Relaxed surfaces of Cu2GaBSe4 (I-4)

Miller indices refer to the conventional cell with roughly a = 5.5 Å, c = 10.5 Å. A slab's termination, or an adsorbate's site, needn't be the most stable one. Unless it was free, the lattice is the bulk crystal's, which may come from another functional.

A (110) slab with H added as an adsorbate (4 B, 8 Cu, 4 Ga, 1 H and 16 Se atoms, net moment 1 μB), relaxed in RPBE with the first 20 atoms held:
33
Lattice="7.8526 0 0 0 10.67 0 0 0 21.9926" pbc="T T F"
Se 2.485 9.166 5.933
Se 5.589 3.577 5.965
Cu 1.127 0.248 6.465
Ga 6.672 5.326 6.965
Se 4.206 1.208 7.65
Se 3.727 6.721 7.655
Se 0.303 6.871 7.685
B 2.595 8.461 7.713
Se 7.615 1.5 7.815
B 5.635 2.619 7.789
Cu 2.107 2.118 8.232
Cu 5.919 7.455 8.209
Se 5.919 3.869 9.527
Se 1.993 9.204 9.527
Ga 0 0 9.746
Cu 3.926 0 9.746
Cu 0 5.335 9.746
Ga 3.926 5.335 9.746
Se 1.933 3.869 9.966
Se 5.859 9.204 9.966
Cu 5.986 2.214 11.316
Se 4.248 6.781 11.698
Se 0.27 1.287 11.84
Se 3.722 1.519 11.797
B 1.876 2.67 11.751
Se 7.734 6.756 11.815
Cu 2.009 7.956 11.763
B 6.126 8.033 11.761
Ga 3.661 9.877 12.564
H 2.137 9.235 12.855
Cu 3.327 5.192 13.075
Se 5.783 9.154 13.423
Se 1.705 3.682 13.5

A (110) slab with H added as an adsorbate (4 B, 8 Cu, 4 Ga, 1 H and 16 Se atoms), relaxed in RPBE with the first 20 atoms held:
33
Lattice="7.8526 0 0 0 10.67 0 0 0 21.9926" pbc="T T F"
Se 2.485 9.166 5.933
Se 5.589 3.577 5.965
Cu 1.127 0.248 6.465
Ga 6.672 5.326 6.965
Se 4.206 1.208 7.65
Se 3.727 6.721 7.655
Se 0.303 6.871 7.685
B 2.595 8.461 7.713
Se 7.615 1.5 7.815
B 5.635 2.619 7.789
Cu 2.107 2.118 8.232
Cu 5.919 7.455 8.209
Se 5.919 3.869 9.527
Se 1.993 9.204 9.527
Ga 0 0 9.746
Cu 3.926 0 9.746
Cu 0 5.335 9.746
Ga 3.926 5.335 9.746
Se 1.933 3.869 9.966
Se 5.859 9.204 9.966
Cu 2.032 7.521 11.318
Cu 5.873 2.171 11.403
Se 7.615 6.835 11.644
B 2 2.603 11.671
Se 0.283 1.329 11.834
Se 3.642 1.305 11.756
Se 4.21 6.688 11.822
B 5.862 8.07 11.755
Cu 0.544 5.29 13.087
H 3.188 4.333 13.413
Se 1.94 3.534 13.591
Se 6.007 8.962 13.554
Ga 5.402 0.756 13.831

A (110) slab with H added as an adsorbate (4 B, 8 Cu, 4 Ga, 1 H and 16 Se atoms, net moment 1 μB), relaxed in RPBE with the first 20 atoms held:
33
Lattice="7.8526 0 0 0 10.67 0 0 0 21.9926" pbc="T T F"
Se 2.485 9.166 5.933
Se 5.589 3.577 5.965
Cu 1.127 0.248 6.465
Ga 6.672 5.326 6.965
Se 4.206 1.208 7.65
Se 3.727 6.721 7.655
Se 0.303 6.871 7.685
B 2.595 8.461 7.713
Se 7.615 1.5 7.815
B 5.635 2.619 7.789
Cu 2.107 2.118 8.232
Cu 5.919 7.455 8.209
Se 5.919 3.869 9.527
Se 1.993 9.204 9.527
Ga 0 0 9.746
Cu 3.926 0 9.746
Cu 0 5.335 9.746
Ga 3.926 5.335 9.746
Se 1.933 3.869 9.966
Se 5.859 9.204 9.966
Cu 2.041 7.534 11.315
Cu 5.889 2.185 11.41
Se 3.647 1.328 11.733
B 1.984 2.619 11.678
Se 7.621 6.837 11.657
B 5.863 8.052 11.736
Se 0.287 1.324 11.845
Se 4.209 6.681 11.831
Cu 0.49 5.249 13.086
H 3.147 4.358 13.435
Se 6.046 8.979 13.534
Se 1.919 3.526 13.604
Ga 5.307 0.708 13.751

A (110) slab (4 B, 8 Cu, 4 Ga and 16 Se atoms), relaxed in RPBE with the first 20 atoms held:
32
Lattice="7.8526 0 0 0 10.67 0 0 0 21.9926" pbc="T T F"
Se 2.485 9.166 5.933
Se 5.589 3.577 5.965
Cu 1.127 0.248 6.465
Ga 6.672 5.326 6.965
Se 4.206 1.208 7.65
Se 3.727 6.721 7.655
Se 0.303 6.871 7.685
B 2.595 8.461 7.713
Se 7.615 1.5 7.815
B 5.635 2.619 7.789
Cu 2.107 2.118 8.232
Cu 5.919 7.455 8.209
Se 5.919 3.869 9.527
Se 1.993 9.204 9.527
Ga 0 0 9.746
Cu 3.926 0 9.746
Cu 0 5.335 9.746
Ga 3.926 5.335 9.746
Se 1.933 3.869 9.966
Se 5.859 9.204 9.966
Cu 1.87 7.48 11.122
Cu 5.861 2.15 11.344
B 2.016 2.656 11.735
Se 0.269 1.336 11.807
Se 3.645 1.307 11.778
Se 7.55 6.711 11.767
B 6.486 8.453 11.8
Se 3.903 6.53 11.892
Cu 1.836 5.658 12.726
Se 6.197 9.183 13.525
Se 1.867 3.545 13.555
Ga 5.547 1.13 13.891
